Relaxed surfaces of YPt2Pb (P63/mmc)

Miller indices refer to the conventional cell with roughly a = 4.6 Å, c = 9.2 Å. A slab's termination, or an adsorbate's site, needn't be the most stable one. Unless it was free, the lattice is the bulk crystal's, which may come from another functional.

A (11-20) slab (8 Pb, 16 Pt and 8 Y atoms), relaxed in RPBE:
32
Lattice="8.1825 0 0 0 9.1471 0 0 0 22.3862" pbc="T T F"
Pb 0 0 7.259
Pb 0 4.574 7.259
Y 2.902 2.287 7.846
Y 5.281 6.86 7.846
Pt 5.508 0.904 7.882
Pt 5.508 3.67 7.882
Pt 2.675 5.477 7.882
Pt 2.675 8.243 7.882
Pt 1.272 0.877 9.805
Pt 1.272 3.696 9.805
Pt 6.911 5.451 9.805
Pt 6.911 8.27 9.805
Y 6.819 2.287 10.04
Y 1.364 6.86 10.04
Pb 4.091 0 10.157
Pb 4.091 4.574 10.157
Pb 0 0 12.229
Pb 0 4.574 12.229
Y 2.728 2.287 12.346
Y 5.455 6.86 12.346
Pt 5.363 0.877 12.581
Pt 5.363 3.696 12.581
Pt 2.82 5.451 12.581
Pt 2.82 8.27 12.581
Pt 1.417 0.904 14.504
Y 6.993 2.287 14.54
Pt 1.417 3.67 14.504
Pt 6.766 5.477 14.504
Y 1.189 6.86 14.54
Pt 6.766 8.243 14.504
Pb 4.091 0 15.127
Pb 4.091 4.574 15.127

A (11-20) slab with C added as an adsorbate (1 C, 8 Pb, 16 Pt and 8 Y atoms), relaxed in RPBE with the first 16 atoms held:
33
Lattice="8.1825 0 0 0 9.1471 0 0 0 22.3862" pbc="T T F"
Pb 0 0 6.009
Pb 0 4.574 6.009
Pt 5.508 0.904 6.632
Y 2.902 2.287 6.596
Pt 5.508 3.67 6.632
Pt 2.675 5.477 6.632
Y 5.281 6.86 6.596
Pt 2.675 8.243 6.632
Pt 1.272 0.877 8.555
Pt 1.272 3.696 8.555
Pt 6.911 5.451 8.555
Pt 6.911 8.27 8.555
Y 6.819 2.287 8.79
Y 1.364 6.86 8.79
Pb 4.091 0 8.907
Pb 4.091 4.574 8.907
Y 2.659 2.286 11.001
Pb 8.129 4.626 11.009
Pb 8.128 9.094 11.009
Y 5.347 6.86 11.157
Pt 5.331 0.849 11.329
Pt 5.332 3.722 11.327
Pt 2.767 5.452 11.28
Pt 2.766 8.265 11.277
Pt 1.478 0.887 13.183
Pt 1.478 3.683 13.183
Y 7.049 2.287 13.267
Pt 6.69 5.385 13.382
Pt 6.688 8.335 13.383
Y 1.496 6.86 13.464
Pb 4.134 0.457 13.972
Pb 4.134 4.119 13.97
C 7.494 6.86 14.318

A (11-20) slab with C added as an adsorbate (1 C, 8 Pb, 16 Pt and 8 Y atoms), relaxed in RPBE with the first 16 atoms held:
33
Lattice="8.1825 0 0 0 9.1471 0 0 0 22.3862" pbc="T T F"
Pb 0 0 6.009
Pb 0 4.574 6.009
Pt 5.508 0.904 6.632
Y 2.902 2.287 6.596
Pt 5.508 3.67 6.632
Pt 2.675 5.477 6.632
Y 5.281 6.86 6.596
Pt 2.675 8.243 6.632
Pt 1.272 0.877 8.555
Pt 1.272 3.696 8.555
Pt 6.911 5.451 8.555
Pt 6.911 8.27 8.555
Y 6.819 2.287 8.79
Y 1.364 6.86 8.79
Pb 4.091 0 8.907
Pb 4.091 4.574 8.907
Pb 0 0 10.949
Pb 0 4.574 10.973
Y 2.757 2.283 11.128
Y 5.426 6.864 11.128
Pt 5.356 0.895 11.312
Pt 2.827 8.252 11.312
Pt 5.416 3.757 11.354
Pt 2.766 5.39 11.354
Pt 1.35 0.852 13.243
Pt 6.833 8.295 13.243
Y 6.935 2.274 13.365
Y 1.248 6.873 13.365
Pt 1.527 3.553 13.615
Pt 6.655 5.594 13.615
Pb 4.091 0 13.862
Pb 4.091 4.574 13.895
C 0 4.574 14.008

A (11-20) slab (8 Pb, 16 Pt and 8 Y atoms), relaxed in RPBE with the first 16 atoms held:
32
Lattice="8.1825 0 0 0 9.1471 0 0 0 22.3862" pbc="T T F"
Pb 0 0 6.009
Pb 0 4.574 6.009
Pt 5.508 0.904 6.632
Y 2.902 2.287 6.596
Pt 5.508 3.67 6.632
Pt 2.675 5.477 6.632
Y 5.281 6.86 6.596
Pt 2.675 8.243 6.632
Pt 1.272 0.877 8.555
Pt 1.272 3.696 8.555
Pt 6.911 5.451 8.555
Pt 6.911 8.27 8.555
Y 6.819 2.287 8.79
Y 1.364 6.86 8.79
Pb 4.091 0 8.907
Pb 4.091 4.574 8.907
Pb 8.172 4.582 10.983
Pb 8.172 9.139 10.983
Y 2.714 2.287 11.077
Y 5.436 6.86 11.111
Pt 5.36 0.878 11.326
Pt 5.36 3.696 11.326
Pt 2.817 5.451 11.339
Pt 2.817 8.269 11.339
Pt 1.419 0.901 13.245
Pt 1.419 3.673 13.245
Y 7.001 2.287 13.294
Pt 6.754 5.481 13.262
Y 1.184 6.86 13.293
Pt 6.755 8.239 13.262
Pb 4.1 0.139 13.882
Pb 4.1 4.435 13.882

A (11-20) slab with CH3 added as an adsorbate (1 C, 3 H, 8 Pb, 16 Pt and 8 Y atoms), relaxed in RPBE with the first 16 atoms held:
36
Lattice="8.1825 0 0 0 9.1471 0 0 0 22.3862" pbc="T T F"
Pb 0 0 6.009
Pb 0 4.574 6.009
Pt 5.508 0.904 6.632
Y 2.902 2.287 6.596
Pt 5.508 3.67 6.632
Pt 2.675 5.477 6.632
Y 5.281 6.86 6.596
Pt 2.675 8.243 6.632
Pt 1.272 0.877 8.555
Pt 1.272 3.696 8.555
Pt 6.911 5.451 8.555
Pt 6.911 8.27 8.555
Y 6.819 2.287 8.79
Y 1.364 6.86 8.79
Pb 4.091 0 8.907
Pb 4.091 4.574 8.907
Y 2.682 2.277 11.023
Pb 8.165 4.614 10.956
Pb 8.158 9.097 10.976
Y 5.412 6.877 11.199
Pt 5.293 3.637 11.302
Pt 2.825 5.458 11.328
Pt 5.415 0.771 11.369
Pt 2.783 8.251 11.354
Pt 1.452 0.939 13.187
Pt 1.419 3.722 13.214
Pt 6.729 5.385 13.223
Y 7.011 2.307 13.261
Y 1.144 6.846 13.334
Pt 6.874 8.467 13.519
Pb 4.111 0.36 13.903
Pb 4.076 4.253 13.915
C 7.745 7.857 15.371
H 0.596 8.24 15.527
H 7.725 6.768 15.568
H 7.149 8.313 16.174

A (11-20) slab with CH3 added as an adsorbate (1 C, 3 H, 8 Pb, 16 Pt and 8 Y atoms), relaxed in RPBE with the first 16 atoms held:
36
Lattice="8.1825 0 0 0 9.1471 0 0 0 22.3862" pbc="T T F"
Pb 0 0 6.009
Pb 0 4.574 6.009
Pt 5.508 0.904 6.632
Y 2.902 2.287 6.596
Pt 5.508 3.67 6.632
Pt 2.675 5.477 6.632
Y 5.281 6.86 6.596
Pt 2.675 8.243 6.632
Pt 1.272 0.877 8.555
Pt 1.272 3.696 8.555
Pt 6.911 5.451 8.555
Pt 6.911 8.27 8.555
Y 6.819 2.287 8.79
Y 1.364 6.86 8.79
Pb 4.091 0 8.907
Pb 4.091 4.574 8.907
Pb 0.023 0.036 10.955
Pb 0.026 4.527 10.975
Y 5.501 6.846 11.028
Y 2.77 2.302 11.207
Pt 5.359 0.882 11.322
Pt 5.398 3.679 11.346
Pt 2.89 8.214 11.305
Pt 2.769 5.347 11.366
Pt 1.444 0.817 13.234
Pt 6.737 5.506 13.202
Pt 6.761 8.292 13.212
Y 7.048 2.285 13.309
Y 1.169 6.881 13.261
Pt 1.319 3.887 13.525
Pb 4.08 4.936 13.901
Pb 4.105 8.833 13.913
C 0.62 3.319 15.449
H 7.847 2.754 15.589
H 1.378 2.701 15.948
H 0.473 4.242 16.03
